Relaxed point defects in Ag2ZnSiTe4 (I-4)

Each is one defect in a periodic cell, named by the atoms that it adds and removes. Nearby atoms may have rearranged, and its site needn't be the most stable one. Unless it was free, the lattice is the bulk crystal's, which may come from another functional.

One Te vacancy (Ag16Si8Te31Zn8), relaxed in r2SCAN+rVV10:
63
Lattice="-12.6053 0 0 0 -12.6053 0 18.908 18.908 11.8163" pbc="T T T"
Ag -6.318 -12.517 -0.001
Zn -9.437 -9.433 0.005
Te 1.806 -4.847 1.426
Te -7.979 -7.864 1.535
Te -1.718 -7.787 1.516
Te -4.565 -4.791 1.473
Te -8.032 -1.442 1.516
Te 1.716 1.519 1.479
Te -4.611 1.636 1.517
Te -1.733 -1.517 1.551
Ag 0.059 -3.244 2.917
Ag -6.283 -3.138 2.915
Si -3.2 0.045 2.915
Si 3.172 -6.364 2.98
Si -3.172 -6.289 2.965
Si 3.125 0.052 2.99
Ag 0.077 3.227 2.971
Ag -6.457 3.024 3.167
Te -1.661 -4.859 4.421
Te 4.685 -4.881 4.382
Te 1.746 -1.558 4.398
Te -4.75 -1.321 4.402
Te -1.633 1.444 4.368
Te -4.661 4.863 4.428
Te 1.714 4.827 4.554
Te 4.335 1.52 4.701
Zn -0.265 -0.443 5.476
Ag 9.341 -3.121 5.897
Zn 6.181 0.051 5.939
Zn -0.03 6.29 5.873
Zn 6.253 6.264 5.902
Ag 9.504 3.191 5.977
Ag 3.321 9.423 6.073
Ag 2.373 2.851 6.779
Te 4.775 4.543 7.3
Te 7.703 1.653 7.4
Te 11.376 4.567 7.435
Te 1.404 7.939 7.38
Te 7.709 7.863 7.43
Te 11.114 11.019 7.42
Te 4.873 11.069 7.583
Si 13.056 3.041 8.7
Si 6.24 3.145 8.827
Ag 9.529 6.185 8.844
Ag 3.208 6.289 8.837
Si 12.62 9.498 8.8
Ag 2.099 13.626 8.839
Si 6.326 9.461 8.851
Ag 9.455 12.741 8.955
Te 14.196 11.025 10.09
Te 4.631 14.298 10.174
Te 11.281 14.419 10.225
Te 7.782 4.518 10.315
Te 4.777 8.065 10.316
Te 11.093 8.09 10.258
Te 7.836 10.885 10.323
Te 14.153 4.65 10.367
Ag 6.23 12.661 11.732
Ag 18.874 6.286 11.797
Zn 15.749 9.572 11.756
Ag 12.611 12.553 11.769
Zn 9.564 15.76 11.757
Zn 15.782 15.796 11.807
